Relaxed point defects in GeS2 (P21/c)

Each is one defect in a periodic cell, named by the atoms that it adds and removes. Nearby atoms may have rearranged, and its site needn't be the most stable one. Unless it was free, the lattice is the bulk crystal's, which may come from another functional.

Fe in place of one Ge atom (FeGe31S64, charge +2, atomic moments summing to 2.3 μB), loosely relaxed in HSE06:
96
Lattice="6.5523 0 11.4484 6.886 0 -11.4385 0 16.1224 0" pbc="T T T"
S 7.397 5.331 -10.227
S 7.974 10.913 -9.031
Ge 5.792 10.51 -8.907
Ge 5.707 4.949 -8.834
Ge 7.997 13.007 -8.321
Ge 7.937 2.458 -8.23
S 5.754 2.866 -8.08
S 9.16 4.07 -7.287
S 8.357 0.575 -7.127
S 5.6 6.303 -7.097
S 4.993 9.863 -6.931
S 6.321 13.377 -6.902
S 3.737 2.693 -4.678
S 7.247 2.798 -4.743
S 8.655 6.283 -4.688
S 5.373 15.499 -4.473
S 7.997 9.804 -4.416
S 4.576 12.024 -4.216
S 10.064 3.194 -3.596
Ge 5.513 3.263 -3.514
Ge 9.132 8.13 -3.495
S 4.467 8.493 -3.484
S 11.316 8.457 -3.513
S 7.985 13.221 -3.45
Ge 2.272 8.155 -3.367
Ge 5.801 13.63 -3.305
Ge 2.203 2.453 -3.083
Fe 8.131 1.92 -2.843
Ge 7.774 5.688 -2.771
S 5.616 5.253 -2.554
Ge 4.538 10.525 -2.588
Ge 11.3 10.474 -2.565
Ge 7.964 11.13 -2.641
Ge 4.701 0.046 -2.485
S 2.586 0.525 -2.034
Ge 11.142 15.991 -2.028
S 9.12 3.893 -1.927
S 8.887 0.019 -1.843
S 5.992 1.841 -1.777
S 2.317 3.99 -1.524
S 8.278 7.437 -1.536
S 1.527 7.537 -1.349
S 5.179 14.38 -1.294
S 9.565 10.68 -1.192
S 2.858 10.839 -1.175
S 6.27 10.811 -1.243
S 11.734 14.112 -1.064
S 12.018 1.637 -0.957
S 7.242 5.329 1.058
S 3.888 5.415 1.105
S 1.785 1.82 1.209
S 8.625 1.819 1.189
S 10.629 5.294 1.152
S 11.949 8.634 1.412
S 5.22 8.675 1.365
S 1.143 14.371 1.376
S 7.875 14.395 1.402
S 4.497 12.192 1.528
S 11.152 12.134 1.584
S 4.43 15.706 2.212
S 11.173 15.688 2.277
Ge 2.244 16.068 2.316
Ge 8.992 16.07 2.349
S 7.82 10.951 2.431
Ge 5.557 4.966 2.477
Ge 8.898 5.631 2.497
Ge 5.637 10.542 2.504
Ge 2.228 5.617 2.569
Ge 7.712 2.478 3.132
S 5.532 2.849 3.136
Ge 4.457 13.691 3.143
Ge 7.818 13.038 3.159
Ge 11.163 13.652 3.18
Ge 4.442 8.021 3.345
S 8.905 7.653 3.396
Ge 11.099 8.018 3.375
S 2.255 7.636 3.48
S 8.795 4.145 4.131
S 5.559 6.298 4.242
S 8.131 0.627 4.29
S 4.867 9.876 4.484
S 2.752 13.426 4.54
S 6.139 13.453 4.554
S 9.456 13.468 4.584
S 8.294 6.273 6.997
S 7.767 9.863 7.119
S 6.817 2.49 7.22
S 4.395 11.988 7.265
S 4.903 15.558 7.341
S 7.697 13.325 8.127
Ge 5.507 13.609 8.298
Ge 5.374 3.055 8.809
Ge 7.755 11.225 8.861
Ge 7.671 5.65 9.028
S 5.495 5.168 9.377
S 6.086 10.796 10.273

Fe in place of one Ge atom (FeGe31S64, charge +1, atomic moments summing to 1.4 μB), loosely relaxed in HSE06:
96
Lattice="6.5523 0 11.4484 6.886 0 -11.4385 0 16.1224 0" pbc="T T T"
S 7.383 5.364 -10.306
S 7.986 10.925 -8.953
Ge 5.709 4.957 -8.902
Ge 5.8 10.534 -8.888
Ge 7.899 2.47 -8.256
S 5.715 2.864 -8.182
Ge 8.001 13.022 -8.248
S 9.014 4.14 -7.288
S 8.316 0.619 -7.099
S 5.643 6.297 -7.144
S 4.99 9.867 -6.924
S 6.326 13.432 -6.845
S 10.57 2.997 -4.651
S 4.115 2.647 -4.501
S 8.517 6.287 -4.477
S 7.988 9.847 -4.293
S 7.558 2.865 -4.167
S 5.381 15.582 -4.223
S 4.609 12.034 -4.144
Ge 2.401 8.117 -3.38
S 11.233 8.44 -3.385
S 4.582 8.514 -3.445
Ge 9.038 8.131 -3.338
S 7.945 13.259 -3.282
Ge 5.76 13.663 -3.157
Ge 2.367 2.378 -3.147
Ge 5.673 3.078 -2.968
Fe 9.323 2.393 -2.946
S 8.791 0.266 -2.762
Ge 7.68 5.698 -2.512
Ge 4.573 10.534 -2.523
Ge 11.273 10.47 -2.488
Ge 7.95 11.172 -2.522
Ge 10.96 15.988 -2.541
S 5.534 5.206 -2.342
Ge 4.545 0.016 -2.232
S 2.351 0.367 -2.225
S 11.381 1.949 -1.695
S 8.878 4.035 -1.587
S 2.262 3.886 -1.549
S 1.592 7.446 -1.41
S 8.187 7.527 -1.366
S 5.56 1.734 -1.226
S 4.988 14.259 -1.155
S 11.589 14.328 -1.244
S 2.86 10.759 -1.129
S 6.258 10.825 -1.127
S 9.578 10.755 -1.087
S 7.223 5.317 1.148
S 3.901 5.352 1.137
S 10.615 5.352 1.112
S 1.813 1.803 1.217
S 8.542 1.8 1.212
S 5.236 8.661 1.413
S 11.953 8.67 1.411
S 1.164 14.367 1.434
S 7.884 14.365 1.413
S 4.479 12.173 1.601
S 11.222 12.194 1.59
S 4.436 15.705 2.306
S 11.169 15.708 2.284
Ge 2.247 16.077 2.372
Ge 8.981 16.065 2.352
Ge 2.191 5.633 2.524
Ge 8.923 5.609 2.53
S 7.824 10.925 2.467
Ge 5.54 4.95 2.564
Ge 5.639 10.527 2.559
Ge 7.753 2.462 3.19
Ge 7.843 13.021 3.171
Ge 4.458 13.678 3.213
Ge 11.186 13.689 3.211
S 5.566 2.856 3.289
S 2.229 7.646 3.449
S 8.93 7.638 3.419
Ge 4.419 8.013 3.379
Ge 11.12 8.02 3.37
S 8.902 4.11 4.153
S 8.165 0.592 4.319
S 5.512 6.299 4.313
S 4.853 9.856 4.532
S 2.757 13.434 4.616
S 6.168 13.405 4.583
S 9.477 13.439 4.604
S 7.178 2.458 6.907
S 8.579 6.239 6.932
S 5.13 15.443 7.048
S 7.821 9.798 7.129
S 4.407 11.95 7.307
Ge 5.463 3.184 8.068
S 7.737 13.246 8.208
Ge 5.557 13.597 8.248
S 5.58 5.202 8.925
Ge 7.779 5.584 8.896
Ge 7.768 11.133 8.892
S 6.1 10.755 10.311

Fe in place of one Ge atom (FeGe31S64, atomic moments summing to 3.7 μB), loosely relaxed in HSE06:
96
Lattice="6.5523 0 11.4484 6.886 0 -11.4385 0 16.1224 0" pbc="T T T"
S 7.377 5.337 -10.292
S 7.976 10.932 -8.99
Ge 5.689 4.945 -8.902
Ge 5.793 10.526 -8.907
Ge 7.995 13.029 -8.282
Ge 7.911 2.474 -8.242
S 5.723 2.859 -8.163
S 9.055 4.127 -7.278
S 8.31 0.603 -7.107
S 5.629 6.288 -7.144
S 4.993 9.857 -6.939
S 6.313 13.418 -6.882
S 10.699 2.574 -4.573
S 3.992 2.678 -4.623
S 7.335 2.906 -4.522
S 8.597 6.24 -4.474
S 7.948 9.81 -4.283
S 5.334 15.537 -4.323
S 4.585 12.007 -4.158
Ge 2.322 8.099 -3.388
S 4.512 8.485 -3.44
S 11.223 8.466 -3.405
Ge 9.033 8.098 -3.339
Ge 2.274 2.423 -3.239
Fe 8.989 2.39 -3.168
Ge 5.588 3.135 -3.167
S 7.901 13.267 -3.237
Ge 5.715 13.666 -3.182
S 5.538 5.239 -2.468
Ge 7.729 5.598 -2.53
Ge 4.526 10.513 -2.536
Ge 11.239 10.494 -2.504
Ge 7.907 11.166 -2.533
Ge 4.478 0.061 -2.368
S 2.285 0.399 -2.331
Ge 11.304 0.057 -2.244
S 9.161 0.553 -1.957
S 2.232 3.922 -1.615
S 8.727 3.848 -1.547
S 12.495 1.747 -1.414
S 5.545 1.777 -1.416
S 1.485 7.441 -1.432
S 8.208 7.445 -1.374
S 4.9 14.328 -1.22
S 11.745 14.293 -1.151
S 9.539 10.747 -1.098
S 2.816 10.774 -1.148
S 6.217 10.782 -1.141
S 10.605 5.332 1.101
S 3.885 5.365 1.136
S 7.188 5.357 1.148
S 1.826 1.817 1.224
S 8.524 1.819 1.211
S 5.2 8.662 1.409
S 11.955 8.655 1.401
S 1.166 14.377 1.404
S 7.864 14.372 1.398
S 4.471 12.19 1.578
S 11.197 12.173 1.574
S 4.438 15.713 2.303
S 11.151 15.703 2.262
Ge 8.961 16.079 2.337
Ge 2.247 16.082 2.362
Ge 2.184 5.621 2.538
Ge 8.908 5.617 2.507
Ge 5.609 10.533 2.542
S 7.794 10.932 2.454
Ge 5.522 4.964 2.57
Ge 7.737 2.473 3.189
Ge 7.82 13.032 3.158
Ge 4.445 13.685 3.201
Ge 11.165 13.684 3.182
S 5.552 2.869 3.282
S 2.195 7.647 3.443
S 8.923 7.652 3.392
Ge 4.386 8.015 3.379
Ge 11.115 8.007 3.36
S 8.879 4.135 4.141
S 8.153 0.597 4.312
S 5.481 6.312 4.324
S 4.818 9.873 4.516
S 2.741 13.424 4.599
S 6.149 13.412 4.576
S 9.464 13.432 4.584
S 7.146 2.705 6.815
S 8.462 6.249 6.909
S 7.781 9.8 7.11
S 5.061 15.519 7.168
S 4.354 12.001 7.323
S 7.709 13.239 8.111
Ge 5.469 3.05 8.234
Ge 5.528 13.643 8.272
S 5.457 5.166 8.903
Ge 7.641 5.573 8.868
Ge 7.735 11.156 8.857
S 6.074 10.771 10.287

Fe in place of one Ge atom (FeGe31S64, charge -1, atomic moments summing to 4.5 μB), relaxed in HSE06:
96
Lattice="6.5523 0 11.4484 6.886 0 -11.4385 0 16.1224 0" pbc="T T T"
S 7.378 5.325 -10.279
S 7.977 10.932 -8.985
Ge 5.691 4.943 -8.881
Ge 5.792 10.528 -8.907
Ge 7.996 13.036 -8.289
Ge 7.896 2.473 -8.211
S 5.707 2.851 -8.165
S 9.025 4.135 -7.243
S 8.306 0.592 -7.097
S 5.637 6.301 -7.133
S 4.993 9.862 -6.938
S 6.312 13.43 -6.893
S 10.701 2.615 -4.556
S 3.966 2.669 -4.601
S 7.302 2.678 -4.58
S 8.63 6.264 -4.505
S 7.982 9.847 -4.321
S 5.282 15.528 -4.327
S 4.585 11.999 -4.174
Ge 2.32 8.085 -3.375
Ge 9.021 8.11 -3.362
S 4.51 8.475 -3.433
S 11.217 8.486 -3.399
S 7.884 13.285 -3.251
Ge 2.272 2.443 -3.202
Ge 5.651 3.092 -3.221
Ge 5.696 13.669 -3.187
Fe 8.978 2.372 -3.116
Ge 7.913 11.184 -2.564
S 5.638 5.195 -2.509
Ge 7.839 5.567 -2.522
Ge 4.537 10.508 -2.55
Ge 11.247 10.514 -2.514
Ge 4.457 0.059 -2.356
S 2.267 0.41 -2.301
Ge 11.174 0.032 -2.244
S 9.041 0.38 -2.03
S 2.273 3.947 -1.581
S 8.955 3.977 -1.537
S 12.398 1.714 -1.408
S 5.512 1.777 -1.424
S 1.496 7.449 -1.411
S 8.16 7.497 -1.416
S 2.828 10.781 -1.162
S 6.23 10.787 -1.16
S 4.879 14.311 -1.222
S 11.757 14.281 -1.152
S 9.543 10.788 -1.119
S 7.188 5.33 1.148
S 10.621 5.344 1.12
S 1.819 1.843 1.245
S 8.498 1.826 1.183
S 3.888 5.354 1.156
S 5.203 8.67 1.406
S 11.961 8.657 1.4
S 1.182 14.386 1.402
S 7.874 14.36 1.385
S 4.477 12.199 1.572
S 11.196 12.169 1.565
S 11.138 15.701 2.239
S 4.432 15.719 2.3
Ge 8.948 16.092 2.307
Ge 2.244 16.102 2.366
Ge 8.908 5.601 2.504
Ge 5.606 10.539 2.543
S 7.793 10.929 2.469
Ge 5.533 4.962 2.583
Ge 2.181 5.603 2.552
Ge 7.74 2.471 3.177
Ge 7.819 13.037 3.154
Ge 4.453 13.694 3.197
Ge 11.167 13.688 3.166
S 5.557 2.871 3.306
S 2.196 7.644 3.429
S 8.933 7.638 3.389
Ge 4.381 8.024 3.376
Ge 11.121 8.008 3.361
S 8.891 4.122 4.14
S 8.156 0.592 4.295
S 5.473 6.326 4.326
S 4.801 9.886 4.513
S 2.743 13.43 4.588
S 6.154 13.423 4.576
S 9.47 13.436 4.573
S 7.14 2.75 6.874
S 8.443 6.237 6.93
S 7.801 9.797 7.116
S 5.049 15.53 7.171
S 4.383 12.012 7.311
S 7.72 13.249 8.101
Ge 5.424 3.059 8.27
Ge 5.535 13.673 8.271
Ge 7.741 11.171 8.849
Ge 7.639 5.565 8.905
S 5.464 5.171 8.995
S 6.086 10.777 10.282

Fe in place of one Ge atom (FeGe31S64, charge -2, atomic moments summing to 3.7 μB), relaxed in HSE06:
96
Lattice="6.5523 0 11.4484 6.886 0 -11.4385 0 16.1224 0" pbc="T T T"
S 7.391 5.313 -10.277
S 7.974 10.948 -8.968
Ge 5.702 4.944 -8.876
Ge 5.789 10.534 -8.903
Ge 7.99 13.054 -8.275
Ge 7.901 2.489 -8.151
S 5.711 2.863 -8.137
S 9.03 4.163 -7.208
S 8.313 0.597 -7.06
S 5.658 6.313 -7.13
S 4.973 9.857 -6.947
S 6.299 13.443 -6.888
S 3.961 2.643 -4.642
S 10.675 2.582 -4.569
S 7.349 2.655 -4.597
S 8.597 6.283 -4.503
S 7.967 9.886 -4.33
S 5.275 15.523 -4.338
S 4.576 11.994 -4.162
Ge 2.322 8.068 -3.377
Ge 8.967 8.121 -3.365
S 4.513 8.467 -3.412
S 11.175 8.478 -3.378
Ge 5.696 3.085 -3.315
Ge 2.28 2.443 -3.24
S 7.871 13.299 -3.24
Ge 5.682 13.679 -3.186
Fe 8.983 2.31 -2.987
S 5.619 5.18 -2.552
Ge 7.899 11.199 -2.559
Ge 7.819 5.56 -2.503
Ge 4.527 10.504 -2.538
Ge 11.23 10.509 -2.511
Ge 4.454 0.09 -2.372
S 2.262 0.413 -2.319
Ge 11.166 0.018 -2.184
S 9.065 0.268 -1.846
S 2.295 3.946 -1.613
S 5.515 1.802 -1.467
S 8.987 4.084 -1.487
S 12.446 1.706 -1.435
S 1.479 7.422 -1.431
S 8.065 7.553 -1.441
S 2.814 10.78 -1.158
S 6.217 10.8 -1.15
S 4.864 14.333 -1.23
S 9.533 10.818 -1.112
S 11.868 14.261 -1.134
S 7.191 5.312 1.133
S 10.65 5.323 1.102
S 8.488 1.837 1.169
S 3.903 5.345 1.16
S 1.818 1.862 1.293
S 5.212 8.677 1.405
S 11.981 8.664 1.398
S 1.179 14.403 1.418
S 7.871 14.352 1.374
S 4.474 12.21 1.583
S 11.202 12.176 1.567
S 11.138 15.706 2.217
S 4.431 15.727 2.312
Ge 8.944 16.099 2.277
Ge 2.24 16.117 2.399
Ge 8.925 5.586 2.468
Ge 5.604 10.545 2.544
S 7.79 10.939 2.477
Ge 5.552 4.964 2.588
Ge 2.195 5.59 2.554
Ge 7.746 2.476 3.174
Ge 7.811 13.051 3.155
Ge 4.442 13.705 3.212
Ge 11.16 13.704 3.162
S 5.565 2.884 3.334
S 8.94 7.633 3.349
Ge 11.127 7.997 3.348
S 2.201 7.648 3.405
Ge 4.385 8.018 3.37
S 8.902 4.133 4.126
S 8.169 0.589 4.274
S 5.484 6.336 4.33
S 4.796 9.883 4.509
S 2.738 13.429 4.608
S 6.149 13.432 4.582
S 9.467 13.437 4.571
S 7.162 2.761 6.835
S 8.459 6.235 6.913
S 7.802 9.78 7.112
S 5.003 15.519 7.193
S 4.393 12.006 7.32
S 7.736 13.22 8.052
Ge 5.397 3.005 8.199
Ge 5.554 13.679 8.268
Ge 7.734 11.16 8.839
Ge 7.622 5.531 8.874
S 5.464 5.131 8.957
S 6.084 10.752 10.274

Fe in place of one Ge atom (FeGe31S64, charge -3, atomic moments summing to 4.5 μB), relaxed in HSE06:
96
Lattice="6.5523 0 11.4484 6.886 0 -11.4385 0 16.1224 0" pbc="T T T"
Ge 5.769 4.96 -9.03
Ge 5.725 10.525 -8.918
S 7.914 10.965 -8.887
Ge 7.946 2.576 -8.251
S 5.747 2.88 -8.255
Ge 7.955 13.087 -8.257
S 5.565 6.32 -7.284
S 9.048 4.194 -7.233
S 8.312 0.664 -7.128
S 4.778 9.783 -7.054
S 6.271 13.515 -6.873
S 4.007 2.678 -4.626
S 7.311 2.671 -4.635
S 8.603 6.259 -4.458
S 7.979 9.826 -4.26
S 5.305 15.478 -4.324
S 4.634 11.93 -4.135
Ge 2.339 8.069 -3.401
S 4.536 8.439 -3.405
S 11.241 8.513 -3.398
Ge 9.047 8.08 -3.317
Fe 9.035 2.322 -3.227
Ge 2.307 2.466 -3.236
Ge 5.694 3.074 -3.24
S 7.887 13.253 -3.16
Ge 5.699 13.632 -3.159
Ge 4.564 10.454 -2.494
Ge 11.253 10.513 -2.468
Ge 7.916 11.141 -2.494
Ge 4.469 0.053 -2.371
S 5.697 5.138 -2.442
Ge 7.899 5.523 -2.448
Ge 11.241 0.06 -2.255
S 2.283 0.422 -2.342
S 9.1 0.33 -2.098
S 9.137 3.908 -1.658
S 2.309 3.967 -1.616
S 12.444 1.772 -1.465
S 1.479 7.433 -1.461
S 5.557 1.741 -1.446
S 8.261 7.443 -1.346
S 4.844 14.298 -1.219
S 6.244 10.714 -1.087
S 2.847 10.755 -1.123
S 9.558 10.775 -1.054
S 11.858 14.346 -1.109
S 7.3 4.988 0.73
S 10.826 5.363 0.87
S 8.293 1.721 1.132
S 0.67 5.26 1.135
S 1.88 1.869 1.219
S 11.983 8.713 1.29
S 4.138 5.518 1.379
S 1.167 14.414 1.418
S 7.828 14.255 1.469
S 4.524 12.197 1.642
S 11.177 12.22 1.586
S 5.172 8.562 1.808
Ge 8.916 5.452 2.043
S 11.056 15.719 2.228
S 4.44 15.727 2.297
Ge 8.842 16.082 2.319
Ge 2.255 0.022 2.362
Ge 2.335 5.705 2.568
Ge 5.493 10.508 2.769
S 7.702 10.869 2.779
Ge 5.912 5.404 2.988
S 8.835 7.532 2.964
Ge 7.625 2.522 3.139
Ge 10.987 7.943 3.147
Ge 4.431 13.721 3.231
Ge 11.111 13.734 3.192
S 1.908 7.785 3.269
Ge 7.771 13.014 3.289
S 5.566 3.066 3.458
S 9.069 4.096 3.814
Ge 4.062 8.101 3.761
S 8.136 0.634 4.293
S 2.707 13.485 4.617
S 4.471 10.115 4.685
S 9.466 13.44 4.654
S 6.103 13.523 4.664
S 4.648 6.446 4.973
S 3.891 2.51 6.763
S 7.214 2.776 6.803
S 8.498 6.238 6.878
S 7.841 9.811 7.111
S 5.145 15.523 7.185
S 4.388 12.057 7.398
S 7.778 13.227 8.129
Ge 5.457 3.053 8.155
Ge 5.601 13.687 8.322
Ge 7.654 5.553 8.837
S 5.479 5.167 8.873
Ge 7.774 11.146 8.87
S 6.116 10.781 10.304

Fe in place of one Ge atom (FeGe31S64, charge -4, atomic moments summing to 3.7 μB), loosely relaxed in HSE06:
96
Lattice="6.5523 0 11.4484 6.886 0 -11.4385 0 16.1224 0" pbc="T T T"
Ge 5.77 4.962 -9.033
Ge 5.738 10.532 -8.914
S 7.924 10.989 -8.899
S 5.733 2.88 -8.273
Ge 7.959 13.112 -8.263
Ge 7.934 2.594 -8.218
S 5.586 6.317 -7.278
S 9.007 4.235 -7.206
S 8.308 0.674 -7.115
S 4.816 9.784 -7.041
S 6.275 13.523 -6.875
S 4.001 2.636 -4.662
S 7.337 2.558 -4.672
S 8.615 6.271 -4.47
S 7.993 9.835 -4.257
S 5.286 15.464 -4.328
S 4.629 11.919 -4.125
Ge 2.334 8.049 -3.404
S 4.534 8.42 -3.397
S 11.235 8.507 -3.357
Ge 2.319 2.463 -3.257
Ge 5.745 3.036 -3.333
Ge 9.034 8.068 -3.306
Fe 9.052 2.241 -3.162
Ge 5.683 13.634 -3.151
S 7.87 13.25 -3.143
S 5.715 5.104 -2.521
Ge 7.922 5.487 -2.457
Ge 4.563 10.436 -2.491
Ge 11.249 10.514 -2.455
Ge 7.913 11.137 -2.488
Ge 4.457 0.068 -2.378
S 2.268 0.418 -2.35
Ge 11.219 0.037 -2.212
S 9.105 0.211 -1.973
S 2.339 3.972 -1.641
S 9.175 3.961 -1.639
S 5.544 1.755 -1.478
S 12.461 1.756 -1.489
S 1.466 7.413 -1.473
S 8.203 7.452 -1.36
S 4.823 14.304 -1.22
S 2.846 10.741 -1.122
S 6.242 10.691 -1.083
S 11.946 14.325 -1.094
S 9.556 10.798 -1.041
S 7.264 5.034 0.798
S 10.82 5.377 0.877
S 8.304 1.743 1.117
S 0.668 5.263 1.126
S 1.883 1.911 1.243
S 11.988 8.719 1.297
S 4.136 5.524 1.394
S 1.18 14.442 1.419
S 7.846 14.26 1.459
S 4.528 12.224 1.632
S 11.17 12.212 1.592
S 5.165 8.577 1.817
Ge 8.923 5.462 2.067
S 11.06 15.716 2.218
S 4.437 15.747 2.294
Ge 8.848 16.1 2.297
Ge 2.254 0.057 2.37
Ge 2.324 5.714 2.572
Ge 5.476 10.527 2.768
S 7.688 10.884 2.79
Ge 5.915 5.404 3.003
S 8.855 7.543 3.001
Ge 7.63 2.527 3.128
S 1.891 7.811 3.224
Ge 11.009 7.943 3.163
Ge 4.437 13.744 3.227
Ge 11.113 13.737 3.189
Ge 7.768 13.032 3.287
S 5.568 3.053 3.434
S 9.069 4.1 3.83
Ge 4.035 8.121 3.769
S 8.144 0.635 4.277
S 9.468 13.448 4.65
S 2.71 13.513 4.611
S 4.428 10.153 4.67
S 6.105 13.549 4.665
S 4.598 6.499 5.014
S 3.881 2.501 6.726
S 7.231 2.792 6.792
S 8.49 6.232 6.863
S 7.84 9.796 7.109
S 5.117 15.518 7.199
S 4.4 12.054 7.41
Ge 5.423 3.007 8.104
S 7.795 13.206 8.096
Ge 5.621 13.694 8.32
Ge 7.639 5.523 8.821
S 5.48 5.126 8.87
Ge 7.778 11.137 8.863
S 6.126 10.779 10.306
